Relaxed point defects in Cs2HfS4 (Pbca)

Each is one defect in a periodic cell, named by the atoms that it adds and removes. Nearby atoms may have rearranged, and its site needn't be the most stable one. Unless it was free, the lattice is the bulk crystal's, which may come from another functional.

P in place of one S atom (Cs32Hf16PS63, charge -1), loosely relaxed in r2SCAN+rVV10:
112
Lattice="-6.7288 0 10.1371 6.7288 0 10.1371 0 24.4556 0" pbc="T T T"
Cs 0.145 4.898 0.705
S -0.171 16.053 0.723
Hf 0.083 9.04 1.793
S 1.688 7.354 2.732
S 1.677 19.625 2.715
S -1.176 10.51 3.31
Hf -0.077 21.297 3.288
S -2.179 22.786 3.307
Cs 2.182 0.934 3.623
Cs 1.192 13.165 3.596
S 0.171 3.81 4.346
Cs -0.137 17.064 4.309
S -0.986 2.115 4.783
S -2.38 14.337 4.78
S 2.391 10.097 5.361
S 0.991 22.362 5.36
Cs 0.142 7.364 5.788
S -3.182 8.404 5.795
S 3.553 8.408 5.809
Cs -3.5 19.539 5.768
Cs 3.229 19.533 5.783
S -0.164 20.664 5.797
Cs -1.222 11.337 6.518
Cs -2.192 23.498 6.526
S 2.179 1.691 6.836
S 1.17 13.951 6.8
Hf 0.079 3.17 6.856
Hf -3.475 15.389 6.858
Hf 3.306 15.429 6.858
S -1.674 4.847 7.435
S -1.689 17.076 7.395
S -5.072 17.093 7.702
S -5.038 4.846 7.775
S 1.691 4.845 7.774
S 1.665 17.089 7.782
Hf -0.09 15.403 8.325
S -1.185 1.691 8.369
S 5.543 1.688 8.367
Hf -3.285 3.17 8.352
Hf 3.445 3.168 8.35
S -2.171 13.927 8.374
S 4.506 13.916 8.364
Cs -4.63 11.416 8.727
Cs 2.15 11.353 8.685
Cs -5.56 23.486 8.685
Cs 1.178 23.499 8.689
Cs -3.229 7.387 9.424
Cs 3.501 7.356 9.439
S 0.181 8.413 9.407
Cs -0.147 19.525 9.44
S -3.539 20.66 9.422
S 3.193 20.655 9.426
S -0.976 10.106 9.852
S 5.725 10.075 9.866
S 4.36 22.345 9.857
S -2.376 22.352 9.855
S -4.349 2.117 10.425
S 2.379 2.116 10.424
P -5.67 14.324 10.391
S 0.988 14.348 10.395
Cs 0.143 4.899 10.841
Cs -3.531 17.106 10.792
Cs 3.272 17.091 10.818
S -3.187 3.809 10.861
S 3.541 3.808 10.861
S -0.164 16.039 10.856
Cs -1.186 0.929 11.584
Cs 5.548 0.935 11.583
Cs -2.21 13.214 11.6
Cs 4.627 13.201 11.572
Hf 0.086 9.059 11.922
S -4.54 10.488 11.904
S 2.199 10.509 11.887
Hf -3.442 21.289 11.932
Hf 3.286 21.294 11.932
S -5.543 22.779 11.907
S 1.183 22.777 11.907
S -1.671 7.366 12.491
S 5.052 7.355 12.506
S -1.689 19.617 12.508
S 5.035 19.629 12.524
S 1.674 19.615 12.837
S 1.686 7.37 12.856
Hf -3.277 9.041 13.426
Hf 3.451 9.05 13.424
S -1.181 10.524 13.437
Hf -0.077 21.287 13.421
S -2.178 22.775 13.446
Cs 1.2 13.18 13.692
Cs 2.181 0.934 13.76
S 0.173 3.809 14.483
Cs -3.221 4.893 14.506
Cs 3.504 4.896 14.505
S -3.524 16.041 14.463
S 3.194 16.027 14.471
Cs -0.131 17.096 14.547
S -0.985 2.114 14.92
S -2.365 14.356 14.926
S 2.388 10.099 15.502
S 0.993 22.36 15.49
Cs 0.147 7.364 15.923
S -0.162 20.665 15.932
Cs -1.188 11.331 16.654
Cs -2.189 23.495 16.661
S 1.166 13.925 16.883
S 2.178 1.689 16.977
Hf 0.08 3.169 16.993
S -1.673 4.846 17.572
S -1.706 17.088 17.596
Hf -0.047 15.339 18.532
S 0.175 8.401 19.55
Cs -0.141 19.481 19.599

P in place of one S atom (Cs32Hf16PS63, charge +1), loosely relaxed in r2SCAN+rVV10:
112
Lattice="-6.7288 0 10.1371 6.7288 0 10.1371 0 24.4556 0" pbc="T T T"
Cs 0.119 4.858 0.754
Hf 0.109 9.034 1.832
S 1.661 19.61 2.656
S 1.695 7.36 2.795
Hf -0.095 21.298 3.248
S -1.187 10.596 3.256
Cs 1.21 13.199 3.495
Cs 2.159 0.97 3.604
S 0.149 3.834 4.359
Cs -0.18 17.167 4.379
S -0.995 2.133 4.8
S -2.387 14.302 4.849
S 0.961 22.356 5.317
S 2.379 10.137 5.41
Cs -3.524 19.631 5.729
Cs 3.217 19.693 5.718
Cs 0.127 7.341 5.842
S -3.189 8.498 5.815
S -0.189 20.66 5.762
S 3.52 8.437 5.877
Cs -1.146 11.318 6.475
Cs -2.176 23.566 6.505
S 2.199 1.746 6.81
S 1.117 14.005 6.75
Hf 3.162 15.505 6.761
Hf 0.078 3.191 6.87
Hf -3.343 15.449 6.903
S -1.69 4.856 7.445
S 4.903 17.199 7.427
S -1.726 17.133 7.496
S 1.597 17.173 7.739
S -5.049 4.857 7.826
S 1.672 4.874 7.814
S 4.359 13.985 8.28
S -1.176 1.707 8.385
S 5.547 1.73 8.4
Hf -3.29 3.163 8.355
Hf 3.439 3.203 8.364
S -2.106 13.95 8.417
Hf -0.058 15.429 8.382
Cs -4.239 10.668 8.679
Cs 2.08 11.322 8.703
Cs -5.542 23.579 8.667
Cs 1.213 23.586 8.654
Cs -0.123 19.698 9.424
S -3.547 20.695 9.378
S 3.205 20.68 9.371
Cs 3.509 7.335 9.481
S 0.191 8.391 9.483
Cs -3.17 7.163 9.579
P -5.91 13.512 9.714
S 5.869 10.045 9.84
S -2.397 22.386 9.838
S 4.364 22.366 9.832
S -0.977 10.081 9.89
S -4.357 2.097 10.417
S 2.367 2.125 10.422
S 1.02 14.378 10.451
S -6.265 15.461 10.573
Cs -3.388 17.27 10.703
Cs 3.254 17.153 10.813
S -3.199 3.78 10.885
S 3.519 3.815 10.885
Cs 0.143 4.877 10.882
S -0.134 16.073 10.886
Cs -1.183 0.966 11.598
Cs 5.519 0.955 11.604
Cs -2.137 13.099 11.585
Cs 4.421 13.156 11.553
S 2.156 10.583 11.929
Hf -3.461 21.326 11.901
Hf 3.28 21.309 11.89
S -5.564 22.781 11.879
S 1.179 22.787 11.861
Hf 0.081 9.056 11.985
S -4.518 10.5 11.952
S 5.034 19.607 12.451
S -1.695 19.654 12.465
S -1.648 7.37 12.603
S 5.062 7.395 12.568
S 1.666 19.634 12.809
S 1.717 7.404 12.867
Hf 3.455 9.097 13.42
Hf -0.085 21.333 13.387
S -2.201 22.784 13.434
S 4.528 22.753 13.436
Hf -3.281 9.036 13.496
S -1.177 10.528 13.522
Cs 2.167 0.97 13.744
Cs 1.14 13.08 14.005
S -3.533 16.125 14.399
Cs -0.19 17.243 14.435
S 0.162 3.832 14.499
Cs -3.242 4.859 14.541
Cs 3.49 4.893 14.53
S 3.091 15.93 14.535
S -0.986 2.134 14.937
S -2.391 14.431 14.888
S 2.353 10.154 15.466
S 0.99 22.379 15.455
Cs 0.148 7.33 15.938
S -0.172 20.693 15.905
Cs -2.153 23.597 16.639
Cs -1.204 11.246 16.756
S 2.181 1.724 16.948
Hf 0.074 3.197 17.013
S -1.683 4.879 17.582
S 1.382 13.721 17.738
S 1.516 16.981 17.653
Hf -0.336 15.443 18.388
Cs -0.124 19.653 19.523
S 0.19 8.261 19.636
